Relaxed structures from a DFT study of an O vacancy near the interface of amorphous ZrO2 on amorphous SiO2

They can include metastable forms and reference structures, such as a clean host or a free molecule. Learned potentials proposed many of the starting structures, and made any amorphous part.

A reaction's end (HO149Si35Zr40, charge +1), relaxed in r2SCAN:
225
Lattice="11 0 0 0 11 0 0 0 24.5741" pbc="T T T"
Si 8.019 2.407 0.216
O 7.1 3.792 0.196
Zr 3.299 10.753 0.249
O 0.771 8.691 0.407
O 1.287 3.265 0.523
O 7.044 1.292 0.935
Zr 4.38 7.575 0.923
O 9.344 2.829 1.079
Zr 10.725 4.666 1.063
O 8.856 5.852 1.171
O 6.301 8.011 1.225
Zr 10.796 10.327 1.213
O 1.595 0.291 1.276
O 9.059 8.742 1.333
Zr 7.269 10.093 1.472
O 3.98 0.847 1.904
O 9.085 0.164 1.99
O 3.35 9.21 1.963
Zr 2.275 2.143 2.102
O 0.67 5.947 2.261
O 4.189 3.314 2.496
O 3.492 6.67 2.524
Zr 5.692 1.936 2.732
Zr 7.863 4.979 2.704
O 0.239 9.144 2.916
O 5.861 10.787 2.946
O 0.273 1.664 3.01
O 7.425 3.009 3.019
Zr 9.304 1.923 3.132
O 9.788 4.226 3.134
Zr 1.735 7.705 3.237
O 7.585 9.139 3.282
O 1.748 3.652 3.436
Zr 9.396 8.278 3.365
O 5.956 5.352 3.505
Zr 3.719 10.454 3.569
Zr 3.878 4.98 3.713
O 2.606 1.068 4.006
O 8.269 6.53 3.994
Zr 0.342 5.083 4.304
O 8.238 0.6 4.413
O 10.939 7.185 4.436
O 2.705 8.81 4.587
O 5.406 1.687 4.686
O 2.186 6.023 4.666
Zr 6.742 10.093 4.867
Zr 1.137 2.059 5.039
O 9.978 2.391 5.208
O 9.242 9.047 5.298
O 4.733 10.158 5.254
O 3.788 3.826 5.421
Zr 6.604 6.212 5.363
O 6.208 8.194 5.484
O 0.288 0.21 5.649
O 4.559 6.234 5.602
O 1.144 3.931 5.897
O 7.377 4.425 5.918
O 10.044 5.376 5.879
Zr 9.239 0.438 6.167
Zr 4.199 8.323 6.247
Zr 9.857 7.373 6.3
Zr 4.435 2.124 6.387
Zr 9.039 3.696 6.608
O 2.392 1.601 6.718
Zr 2.685 5.133 6.705
O 7.364 10.636 6.763
O 8.039 6.884 7.113
Zr 0.98 10.082 7.135
O 8.408 1.883 7.32
O 0.458 8.056 7.303
O 2.903 9.706 7.314
O 3.059 6.984 7.514
O 4.887 0.468 7.591
O 5.878 2.736 7.731
O 9.95 10.333 7.797
O 5.089 8.602 8.034
O 3.368 3.674 8.074
O 1.095 5.48 8.182
Zr 6.785 0.843 8.312
O 0.007 2.885 8.292
O 9.096 4.675 8.353
O 5.575 5.673 8.56
Zr 1.83 2.175 8.666
O 1.155 0.207 8.808
Zr 7.571 5.983 8.917
Zr 1.682 7.295 9.062
Zr 3.95 10.383 9.057
Zr 5.128 3.761 9.361
Zr 10.789 4.524 9.499
Zr 4.809 7.386 9.591
O 3.429 1.353 9.685
O 6.013 10.344 9.695
O 8.421 0.857 9.751
O 3.112 8.625 9.752
Zr 10.188 10.617 9.812
O 0.319 8.718 9.87
O 6.897 7.533 9.996
O 7.071 4.275 10.088
O 3.291 6.082 10.139
O 5.936 2.021 10.289
O 9.221 6.098 10.396
O 1.381 3.457 10.515
O 0.789 6.143 10.711
Zr 7.904 2.542 10.87
O 9.034 9.208 10.878
O 9.743 3.467 11.027
O 10.894 0.821 11.176
O 4.026 3.717 11.163
H 8.819 5.759 11.22
Zr 7.035 9.378 11.171
Zr 10.397 7.629 11.339
O 5.08 8.323 11.52
O 3.874 10.601 11.518
Zr 4.149 1.67 11.658
Zr 2.503 5.034 11.675
Zr 0.223 2.505 12.108
O 7.254 0.064 12.214
Si 4.201 9.33 12.457
O 2.325 1.867 12.591
O 7.747 2.5 12.806
O 0.431 7.887 12.938
O 5.337 1.586 13.217
O 0.942 4.308 13.183
O 3.418 5.917 13.196
O 7.351 8.295 13.198
Si 6.903 1.199 13.321
O 2.981 8.691 13.298
Si 8.585 7.172 13.528
O 5.292 9.762 13.613
O 0.259 1.788 13.98
Si 1.811 1.386 14.095
O 1.98 10.822 14.271
O 9.602 4.155 14.433
O 7.781 5.987 14.361
Si 6.21 8.648 14.356
Si 4.29 6.069 14.542
O 5.363 7.301 14.535
Si 0.091 7.631 14.511
Si 0.187 4.555 14.64
O 9.509 7.93 14.704
Si 2.385 9.335 14.673
O 7.396 0.792 14.783
O 5.009 4.628 14.762
O 0.407 6.121 14.932
O 2.74 2.176 15.126
Si 8.377 4.807 15.303
O 1.097 8.603 15.301
O 7.029 9.308 15.587
O 3.521 9.361 15.821
O 7.18 3.855 15.877
O 3.454 6.361 15.917
O 0.647 3.824 16
Si 7.638 10.786 15.998
Si 5.572 3.955 16.131
O 4.925 2.502 16.462
O 9.184 10.914 16.477
Si 3.381 2.043 16.604
O 9.128 5.402 16.603
O 3.125 0.558 17.149
O 0.296 1.424 17.105
O 6.788 0.28 17.271
Si 0.87 2.951 17.333
Si 3.396 9.992 17.307
O 5.056 4.887 17.373
Si 4.189 6.269 17.368
O 2.474 2.966 17.583
O 5.296 7.427 17.616
Si 9.976 0.666 17.684
O 4.739 9.875 18.123
Si 8.901 5.727 18.154
O 2.348 9.13 18.176
O 7.572 6.556 18.35
O 9.133 1.827 18.481
O 3.085 6.53 18.524
Si 6.181 10.408 18.465
O 0.139 3.505 18.675
O 10.149 6.604 18.66
Si 6.433 7.564 18.762
O 7.044 9.069 18.773
O 10.295 10.553 18.814
O 8.697 4.374 19.011
Si 2.577 7.917 19.233
Si 9.677 3.135 19.288
O 6.03 0.336 19.749
O 1.17 7.659 19.902
Si 10.643 7.253 20.039
O 5.891 7.155 20.238
Si 9.864 10.198 20.333
O 3.598 8.37 20.427
O 9.819 8.589 20.466
O 8.426 10.801 20.768
O 9.693 2.91 20.911
Si 7.029 0.584 20.963
O 7.218 2.175 21.049
O 10.521 6.136 21.218
Si 4.725 7.576 21.278
O 10.969 10.887 21.305
Si 8.385 2.915 21.87
O 4.015 6.273 21.925
O 6.27 0.078 22.294
O 7.868 4.386 22.296
O 5.413 8.553 22.408
O 1.155 7.49 22.697
Si 0.484 0.338 22.753
O 1.062 1.868 22.75
Si 10.792 6.559 22.754
O 2.662 4.091 22.943
O 5.256 4.2 22.938
Si 3.925 5.131 23.082
O 1.769 10.28 23.1
O 9.554 7.454 23.244
Si 6.109 9.78 23.206
O 8.531 2.095 23.279
Si 6.721 4.67 23.411
Si 2.046 2.782 23.677
Si 1.649 8.666 23.654
O 10.944 5.331 23.797
O 6.736 6.221 23.769
O 10.453 0.064 23.94
O 7.523 9.408 23.917
O 3.219 8.615 24.065
O 3.163 1.764 24.274
O 3.93 5.898 24.504
Zr 8.114 7.453 24.528
O 5.281 10.219 24.557

A reaction's end (HO149Si35Zr40, charge +1), relaxed in r2SCAN:
225
Lattice="11 0 0 0 11 0 0 0 24.5741" pbc="T T T"
O 7.048 3.725 0.096
Zr 8.059 7.381 0.084
Si 8.003 2.402 0.203
Zr 3.29 10.788 0.234
O 1.235 3.298 0.549
O 0.771 8.719 0.491
O 7.041 1.282 0.946
Zr 4.345 7.601 0.905
O 9.32 2.83 1.088
Zr 10.641 4.666 1.16
O 6.261 8.008 1.23
O 1.601 0.314 1.277
Zr 10.79 10.374 1.282
O 9.046 8.759 1.373
O 8.74 5.886 1.475
Zr 7.258 10.104 1.476
O 3.979 0.887 1.889
O 9.05 0.166 2.019
O 3.343 9.246 1.955
Zr 2.256 2.164 2.093
O 0.651 5.948 2.31
O 4.193 3.372 2.517
O 3.467 6.695 2.505
Zr 5.686 1.967 2.729
O 0.231 1.601 2.991
O 7.4 3.046 3.007
O 0.221 9.174 2.974
O 5.836 10.797 2.957
Zr 9.275 1.935 3.136
O 9.831 4.184 3.245
Zr 7.889 5.029 3.16
Zr 1.7 7.721 3.235
O 7.534 9.126 3.296
O 1.671 3.612 3.446
Zr 9.357 8.305 3.393
Zr 3.726 10.479 3.549
Zr 3.943 5.052 3.71
O 5.957 5.479 3.679
O 2.59 1.069 3.985
O 8.351 6.666 4.342
O 8.184 0.627 4.4
Zr 0.38 5.08 4.37
O 10.944 7.193 4.462
O 2.728 8.809 4.585
O 5.385 1.707 4.68
O 2.206 6.038 4.667
Zr 6.716 10.102 4.882
Zr 1.134 2.048 5.028
O 9.991 2.371 5.239
O 9.224 9.138 5.317
O 4.71 10.193 5.279
O 3.845 3.865 5.4
O 7.631 4.418 5.529
O 6.182 8.176 5.522
O 0.276 0.196 5.642
Zr 6.548 6.202 5.724
O 4.49 6.282 5.657
O 1.23 3.918 5.895
Zr 9.205 0.403 6.129
O 10.176 5.376 6.079
Zr 4.169 8.378 6.227
Zr 9.831 7.391 6.264
Zr 4.446 2.163 6.396
Zr 9.095 3.675 6.642
O 2.39 1.592 6.716
Zr 2.755 5.165 6.67
O 7.31 10.676 6.764
O 8.08 6.804 7.144
Zr 0.915 10.175 7.195
O 8.399 1.872 7.267
O 0.452 8.119 7.255
O 2.815 9.659 7.463
O 4.879 0.537 7.637
O 3.21 7.003 7.58
O 5.899 2.869 7.678
O 9.886 10.351 7.816
O 3.396 3.687 8.039
O 5.123 8.733 8.011
O 1.205 5.564 8.12
O 0.044 3.048 8.185
O 5.812 5.753 8.197
Zr 6.775 0.983 8.314
Zr 1.846 2.25 8.645
O 8.849 4.283 8.587
O 0.985 0.398 8.794
Zr 1.711 7.442 8.871
Zr 7.761 6.018 9.021
Zr 4.01 10.354 9.088
Zr 5.1 3.982 9.36
Zr 10.848 4.652 9.413
Zr 4.918 7.359 9.461
O 3.384 1.313 9.661
O 9.687 6.468 9.69
O 6.082 10.446 9.725
O 8.436 1.088 9.758
O 3.21 8.497 9.808
O 0.464 8.943 9.823
Zr 10.125 10.806 9.811
O 6.968 7.574 9.988
O 3.79 5.777 10.054
O 5.989 2.201 10.175
O 6.882 4.619 10.32
O 1.392 3.568 10.464
O 1.112 6.31 10.618
Zr 7.979 2.892 10.715
O 9.079 9.26 10.83
Zr 10.501 7.749 11.049
O 9.821 3.764 11.079
Zr 7.041 9.384 11.132
O 10.874 0.964 11.182
O 4.015 3.649 11.183
O 3.881 10.569 11.429
O 5.133 8.31 11.46
Zr 4.193 1.668 11.584
Zr 2.614 5.083 11.616
Zr 0.233 2.641 12.096
H 8.97 6.6 12.39
Si 4.176 9.282 12.356
O 7.368 10.88 12.351
O 2.36 1.898 12.528
O 7.908 2.413 12.6
O 0.273 7.702 12.835
O 5.472 1.575 13.073
Si 7.034 1.188 13.231
O 1.011 4.361 13.21
O 3.499 5.91 13.196
O 7.298 8.187 13.197
O 2.916 8.672 13.167
O 5.214 9.733 13.56
Si 8.396 7.082 13.683
O 0.299 1.853 13.948
Si 1.843 1.416 14.021
O 2.007 10.844 14.165
Si 6.151 8.678 14.333
O 7.712 5.849 14.436
Si 0.075 7.56 14.423
O 9.643 4.154 14.461
Si 2.342 9.339 14.547
Si 4.332 6.034 14.569
O 5.366 7.308 14.596
O 9.474 7.81 14.631
Si 0.245 4.545 14.668
O 7.446 0.923 14.767
O 5.084 4.607 14.791
O 0.428 6.115 14.992
O 2.771 2.17 15.084
O 1.007 8.652 15.126
Si 8.409 4.707 15.382
O 7.028 9.396 15.485
O 3.443 9.286 15.726
O 7.216 3.757 15.948
O 3.476 6.281 15.94
Si 7.653 10.862 15.947
O 0.682 3.814 16.031
Si 5.596 3.887 16.16
O 4.933 2.434 16.45
O 9.2 10.905 16.444
Si 3.383 1.985 16.569
O 9.146 5.378 16.643
O 3.088 0.488 17.062
O 0.307 1.395 17.09
Si 3.378 9.922 17.215
O 6.825 0.292 17.256
Si 0.892 2.909 17.348
O 5.071 4.806 17.407
Si 4.204 6.191 17.398
O 2.498 2.896 17.579
O 5.311 7.347 17.642
Si 9.987 0.638 17.67
O 4.775 9.835 17.936
O 2.372 9.055 18.129
Si 8.932 5.699 18.204
O 7.607 6.537 18.389
Si 6.178 10.379 18.402
O 9.14 1.801 18.456
O 3.093 6.466 18.544
O 0.161 3.451 18.694
O 10.189 6.558 18.712
O 7.037 9.041 18.727
Si 6.448 7.53 18.782
O 10.313 10.534 18.807
O 8.717 4.334 19.029
Si 2.599 7.873 19.227
Si 9.69 3.087 19.295
O 5.976 0.261 19.717
O 1.208 7.621 19.939
Si 10.674 7.229 20.089
O 5.918 7.144 20.267
Si 9.861 10.186 20.327
O 3.644 8.377 20.375
O 9.856 8.579 20.471
O 8.391 10.742 20.698
Si 6.995 0.517 20.923
O 9.681 2.842 20.91
O 7.2 2.103 21.022
O 10.498 6.145 21.289
Si 4.724 7.567 21.278
O 10.908 10.912 21.334
Si 8.358 2.857 21.854
O 3.952 6.284 21.892
O 7.819 4.333 22.222
O 6.269 0.008 22.268
O 5.387 8.512 22.443
Si 0.426 0.354 22.789
O 1.002 1.886 22.783
Si 10.7 6.587 22.835
O 1.074 7.506 22.777
O 5.203 4.222 22.88
O 2.596 4.125 22.953
Si 3.879 5.149 23.06
O 1.714 10.297 23.122
Si 6.106 9.741 23.223
O 8.535 2.059 23.271
O 9.462 7.48 23.31
Si 6.689 4.636 23.355
Si 1.984 2.818 23.698
O 6.762 6.178 23.747
Si 1.598 8.693 23.705
O 10.803 5.364 23.9
O 10.418 0.063 23.991
O 7.501 9.365 23.962
O 3.182 8.647 24.06
O 3.119 1.812 24.286
O 3.914 5.928 24.475
O 5.262 10.224 24.549

A reaction's end (HO149Si35Zr40, charge +1), relaxed in r2SCAN:
225
Lattice="11 0 0 0 11 0 0 0 24.5741" pbc="T T T"
Zr 8.039 7.369 0.046
O 7.037 3.691 0.084
Si 8.014 2.379 0.175
Zr 3.256 10.752 0.243
O 0.751 8.653 0.446
O 1.21 3.273 0.542
O 7.06 1.248 0.919
Zr 4.336 7.569 0.903
O 9.326 2.808 1.066
Zr 10.627 4.667 1.115
O 6.251 8.009 1.233
Zr 10.767 10.298 1.204
O 1.545 0.289 1.284
O 8.727 5.825 1.377
O 9.034 8.721 1.366
Zr 7.259 10.09 1.475
O 3.939 0.853 1.893
O 3.318 9.217 1.949
O 9.09 0.149 2.02
Zr 2.239 2.151 2.094
O 0.622 5.944 2.295
O 4.191 3.327 2.459
O 3.448 6.671 2.5
Zr 5.682 1.936 2.685
O 0.227 9.154 2.945
O 5.822 10.793 2.932
O 7.402 3.005 2.965
Zr 7.855 4.988 3.049
O 0.269 1.69 3.053
Zr 9.296 1.925 3.131
O 9.812 4.18 3.217
Zr 1.707 7.704 3.228
O 7.559 9.174 3.313
O 1.788 3.684 3.431
Zr 9.371 8.329 3.4
O 5.905 5.458 3.566
Zr 3.689 10.464 3.555
Zr 3.845 4.969 3.664
O 2.592 1.08 4.007
O 8.313 6.657 4.221
Zr 0.369 5.071 4.344
O 8.22 0.631 4.418
O 10.924 7.177 4.472
O 2.709 8.807 4.576
O 5.426 1.707 4.657
O 2.193 6.041 4.658
Zr 6.695 10.162 4.873
Zr 1.141 2.044 5.08
O 9.99 2.376 5.258
O 9.258 9.115 5.347
O 4.685 10.229 5.272
O 3.884 3.898 5.418
O 7.545 4.409 5.439
Zr 6.514 6.263 5.5
O 6.161 8.236 5.463
O 0.315 0.197 5.748
O 4.499 6.312 5.71
O 1.238 3.934 5.884
O 10.13 5.325 6.026
Zr 9.234 0.406 6.163
Zr 9.774 7.327 6.247
Zr 4.146 8.405 6.255
Zr 4.478 2.168 6.367
Zr 8.971 3.684 6.576
O 2.447 1.667 6.727
Zr 2.74 5.194 6.694
O 7.326 10.661 6.767
O 7.949 6.721 7.068
O 8.399 1.867 7.285
Zr 0.896 10.048 7.255
O 0.305 8.023 7.376
O 2.847 9.768 7.364
O 3.031 7.076 7.532
O 4.901 0.553 7.625
O 5.931 2.85 7.697
O 9.879 10.382 7.885
O 5.083 8.685 8.04
O 3.395 3.728 8.076
O 0.04 2.95 8.212
O 1.185 5.498 8.174
Zr 6.802 0.922 8.335
O 5.596 5.733 8.449
O 8.861 4.378 8.505
Zr 1.858 2.223 8.666
O 1.096 0.302 8.843
H 9.938 7.456 8.908
Zr 7.579 5.985 8.983
Zr 1.707 7.321 9.091
Zr 3.988 10.424 9.081
Zr 5.097 3.849 9.355
Zr 10.802 4.57 9.365
O 9.631 6.683 9.416
Zr 4.822 7.424 9.566
O 3.445 1.4 9.695
O 6.054 10.414 9.706
O 8.443 1.039 9.785
O 3.134 8.659 9.766
O 0.397 8.821 9.897
Zr 10.17 10.751 9.876
O 6.914 7.559 9.994
O 3.326 6.109 10.142
O 5.985 2.143 10.234
O 6.918 4.519 10.285
O 1.357 3.523 10.485
O 0.799 6.155 10.718
Zr 7.964 2.801 10.786
O 9.076 9.271 10.873
O 9.773 3.763 11.054
O 10.861 0.983 11.217
O 4.003 3.76 11.159
Zr 7.06 9.384 11.161
Zr 10.438 7.663 11.296
O 5.076 8.367 11.488
O 3.898 10.657 11.514
Zr 4.171 1.732 11.662
Zr 2.503 5.088 11.703
Zr 0.191 2.668 12.13
O 7.281 10.956 12.299
Si 4.19 9.359 12.437
O 2.338 1.963 12.582
O 7.925 2.427 12.687
O 0.462 7.693 12.915
O 5.458 1.664 13.14
O 7.31 8.243 13.111
O 3.435 5.945 13.231
O 2.929 8.73 13.225
Si 7.006 1.208 13.277
O 0.973 4.391 13.259
Si 8.536 7.091 13.342
O 5.255 9.75 13.626
O 0.271 1.891 13.983
Si 1.808 1.435 14.063
O 7.757 5.872 14.139
O 1.934 10.86 14.173
Si 6.229 8.647 14.31
Si 0.054 7.58 14.487
O 9.457 7.825 14.544
O 9.649 4.19 14.565
Si 4.327 6.071 14.571
O 5.405 7.296 14.551
Si 2.302 9.369 14.594
Si 0.234 4.58 14.742
O 7.447 0.87 14.78
O 5.019 4.614 14.767
O 2.768 2.127 15.136
O 0.427 6.143 15.086
O 0.977 8.684 15.201
Si 8.342 4.867 15.273
O 7.096 9.334 15.488
O 7.205 3.846 15.841
O 3.41 9.338 15.762
Si 7.689 10.801 15.947
O 3.547 6.364 15.979
O 0.704 3.824 16.084
Si 5.601 3.904 16.112
O 4.989 2.43 16.401
O 9.242 10.878 16.421
Si 3.45 1.984 16.595
O 8.867 5.705 16.555
O 0.376 1.358 17.073
O 6.84 0.226 17.247
O 3.24 0.508 17.174
Si 3.417 9.925 17.264
Si 0.954 2.876 17.365
O 5.066 4.767 17.394
Si 4.326 6.221 17.406
Si 10.053 0.587 17.641
O 2.559 2.897 17.594
O 5.58 7.227 17.602
O 4.827 9.674 17.941
Si 8.944 5.719 18.158
O 2.375 9.124 18.2
Si 6.21 10.306 18.393
O 9.203 1.716 18.46
O 10.298 6.462 18.621
O 3.272 6.586 18.577
O 0.241 3.364 18.737
O 8.785 4.237 18.757
O 7.764 6.516 18.849
O 7.122 9.017 18.755
O 10.372 10.464 18.762
Si 6.541 7.506 18.874
Si 9.728 3.043 19.239
Si 2.63 7.922 19.266
O 5.984 0.204 19.697
O 1.24 7.538 19.908
Si 10.699 7.163 20.016
O 5.83 7.209 20.295
Si 9.887 10.128 20.272
O 9.883 8.519 20.397
O 3.572 8.447 20.495
O 8.425 10.706 20.66
Si 7.02 0.471 20.887
O 9.648 2.899 20.864
O 7.206 2.06 20.987
O 10.486 6.103 21.237
Si 4.666 7.593 21.334
O 10.933 10.857 21.289
Si 8.336 2.854 21.815
O 3.915 6.283 21.92
O 7.764 4.316 22.195
O 6.298 10.971 22.24
O 5.368 8.489 22.515
Si 0.421 0.315 22.747
O 1.053 7.491 22.718
O 0.985 1.852 22.768
Si 10.685 6.562 22.777
O 5.168 4.199 22.886
O 2.57 4.096 22.953
Si 3.846 5.127 23.068
O 1.709 10.267 23.116
O 8.542 2.064 23.237
Si 6.095 9.745 23.233
Si 6.657 4.609 23.349
O 9.436 7.439 23.265
Si 1.957 2.786 23.692
Si 1.594 8.651 23.666
O 6.725 6.149 23.76
O 10.39 0.013 23.93
O 10.812 5.349 23.854
O 7.491 9.366 23.973
O 3.169 8.609 24.057
O 3.084 1.778 24.296
O 3.884 5.89 24.493
O 5.241 10.253 24.54

A reaction's end (HO149Si35Zr40, charge +1), relaxed in HSE06:
225
Lattice="11 0 0 0 11 0 0 0 24.5741" pbc="T T T"
O 7.036 3.713 0.105
Zr 8.048 7.388 0.106
Si 7.998 2.4 0.216
Zr 3.292 10.786 0.263
O 0.753 8.736 0.484
O 1.216 3.293 0.571
Zr 4.339 7.61 0.923
O 7.043 1.281 0.968
O 9.31 2.836 1.101
Zr 10.633 4.673 1.162
O 6.246 8.027 1.237
O 1.601 0.3 1.304
Zr 10.794 10.37 1.287
O 9.026 8.76 1.392
O 8.74 5.88 1.488
Zr 7.262 10.111 1.494
O 3.974 0.899 1.915
O 9.057 0.164 2.016
O 3.378 9.27 1.954
Zr 2.24 2.147 2.108
O 0.665 5.914 2.317
O 3.464 6.706 2.518
O 4.196 3.387 2.558
Zr 5.675 1.976 2.749
O 0.216 1.579 3.004
O 7.394 3.045 3.018
O 0.221 9.146 2.963
O 5.839 10.816 2.966
Zr 9.277 1.925 3.132
O 9.831 4.177 3.245
Zr 7.904 5.013 3.164
Zr 1.693 7.702 3.264
O 7.546 9.16 3.315
Zr 9.358 8.32 3.407
O 1.641 3.567 3.463
Zr 3.724 10.485 3.554
Zr 3.981 5.075 3.724
O 5.978 5.507 3.665
O 2.567 1.052 3.986
O 8.347 6.683 4.328
O 8.205 0.628 4.409
Zr 0.4 5.056 4.355
O 10.948 7.172 4.444
O 2.738 8.8 4.569
O 5.369 1.709 4.691
O 2.218 6.023 4.666
Zr 6.708 10.132 4.883
Zr 1.133 2.042 5.035
O 9.996 2.373 5.242
O 9.267 9.117 5.324
O 4.707 10.184 5.266
O 3.867 3.892 5.409
O 7.63 4.444 5.501
O 6.192 8.21 5.527
O 4.525 6.303 5.647
O 0.28 0.211 5.688
Zr 6.577 6.252 5.673
O 1.245 3.917 5.891
O 10.181 5.359 6.032
Zr 9.207 0.426 6.143
Zr 9.841 7.365 6.243
Zr 4.173 8.382 6.223
Zr 4.452 2.192 6.407
Zr 9.078 3.692 6.605
O 2.416 1.629 6.711
Zr 2.752 5.16 6.665
O 7.319 10.705 6.749
O 8.093 6.792 7.132
Zr 0.887 10.152 7.217
O 8.4 1.895 7.264
O 0.433 8.103 7.252
O 3.19 7.002 7.542
O 2.8 9.662 7.456
O 4.888 0.55 7.631
O 5.903 2.875 7.686
O 9.875 10.368 7.821
O 3.413 3.697 8.042
O 5.108 8.724 8.002
O 1.206 5.568 8.117
O 0.079 3.046 8.211
Zr 6.776 0.993 8.308
O 5.813 5.758 8.251
O 8.906 4.345 8.514
Zr 1.862 2.245 8.628
O 0.977 0.406 8.778
Zr 1.722 7.442 8.855
Zr 7.772 6.01 9.014
Zr 4.021 10.347 9.064
Zr 5.121 3.988 9.36
Zr 10.859 4.65 9.409
Zr 4.933 7.363 9.464
O 3.376 1.29 9.654
O 6.093 10.438 9.693
O 8.432 1.078 9.752
O 9.671 6.441 9.756
O 3.222 8.493 9.783
O 0.466 8.934 9.787
Zr 10.132 10.814 9.807
O 6.973 7.574 9.972
O 3.814 5.788 10.068
O 5.989 2.194 10.167
O 6.934 4.579 10.287
O 1.405 3.584 10.47
O 1.129 6.323 10.597
Zr 7.977 2.849 10.74
O 9.094 9.266 10.814
O 9.824 3.706 11.04
Zr 10.513 7.755 11.032
Zr 7.056 9.384 11.095
O 10.873 0.958 11.175
O 4.018 3.642 11.156
O 5.151 8.331 11.445
O 3.901 10.571 11.413
Zr 4.191 1.665 11.562
Zr 2.629 5.087 11.589
Zr 0.262 2.635 12.071
Si 4.193 9.293 12.349
O 7.343 10.865 12.325
H 8.974 6.597 12.38
O 2.372 1.893 12.522
O 7.883 2.39 12.609
O 0.267 7.697 12.814
O 5.455 1.554 13.052
Si 7.01 1.159 13.224
O 0.98 4.35 13.198
O 3.491 5.888 13.186
O 7.301 8.184 13.175
O 2.931 8.683 13.158
O 5.216 9.728 13.565
Si 8.401 7.085 13.668
O 0.302 1.853 13.917
Si 1.839 1.409 14.008
O 1.989 10.838 14.146
Si 6.158 8.663 14.314
O 7.714 5.859 14.428
Si 0.074 7.554 14.4
O 9.623 4.154 14.481
Si 2.343 9.342 14.536
Si 4.328 6.028 14.555
O 5.364 7.297 14.564
O 9.478 7.816 14.61
Si 0.225 4.536 14.658
O 7.436 0.884 14.751
O 5.074 4.604 14.787
O 0.413 6.108 14.97
O 2.758 2.147 15.087
O 1.013 8.637 15.1
Si 8.393 4.724 15.389
O 7.037 9.365 15.471
O 3.422 9.306 15.733
O 7.201 3.772 15.948
O 3.487 6.291 15.929
Si 7.643 10.834 15.939
O 0.668 3.814 16.024
Si 5.582 3.89 16.157
O 4.914 2.442 16.447
O 9.18 10.896 16.46
Si 3.369 1.983 16.572
O 9.112 5.409 16.651
O 3.086 0.493 17.086
O 0.284 1.399 17.076
O 6.789 0.264 17.228
Si 3.36 9.926 17.227
Si 0.874 2.908 17.339
O 5.056 4.806 17.401
Si 4.206 6.196 17.389
O 2.478 2.894 17.572
O 5.325 7.335 17.641
Si 9.977 0.638 17.672
O 4.751 9.822 17.96
O 2.355 9.058 18.14
Si 8.921 5.701 18.219
O 7.606 6.536 18.447
Si 6.161 10.37 18.396
O 9.131 1.796 18.459
O 3.097 6.479 18.53
O 0.149 3.44 18.691
O 10.179 6.551 18.733
O 7.021 9.04 18.731
Si 6.438 7.529 18.798
O 10.329 10.55 18.814
O 8.711 4.324 19.018
Si 2.593 7.871 19.228
Si 9.68 3.08 19.295
O 5.993 0.274 19.698
O 1.21 7.59 19.937
Si 10.673 7.228 20.101
O 5.897 7.157 20.278
Si 9.879 10.197 20.331
O 3.624 8.371 20.388
O 9.88 8.592 20.472
O 8.406 10.747 20.689
Si 7.005 0.507 20.913
O 9.664 2.844 20.91
O 7.196 2.09 21.042
O 10.486 6.162 21.313
Si 4.706 7.567 21.291
O 10.918 10.918 21.35
Si 8.35 2.851 21.865
O 3.942 6.281 21.903
O 7.808 4.323 22.233
O 6.278 10.971 22.242
O 5.37 8.501 22.463
Si 0.445 0.362 22.8
O 1.022 1.892 22.793
O 1.06 7.53 22.784
O 5.202 4.234 22.896
Si 10.693 6.606 22.856
O 2.604 4.127 22.995
Si 3.881 5.157 23.081
O 1.732 10.308 23.135
Si 6.097 9.735 23.227
O 8.532 2.063 23.285
O 9.448 7.48 23.341
Si 6.689 4.632 23.37
Si 1.982 2.821 23.729
Si 1.596 8.708 23.712
O 6.781 6.167 23.777
O 10.81 5.387 23.922
O 10.445 0.075 24.007
O 7.481 9.361 23.985
O 3.17 8.652 24.093
O 3.1 1.816 24.343
O 3.928 5.948 24.485
O 5.248 10.255 24.529
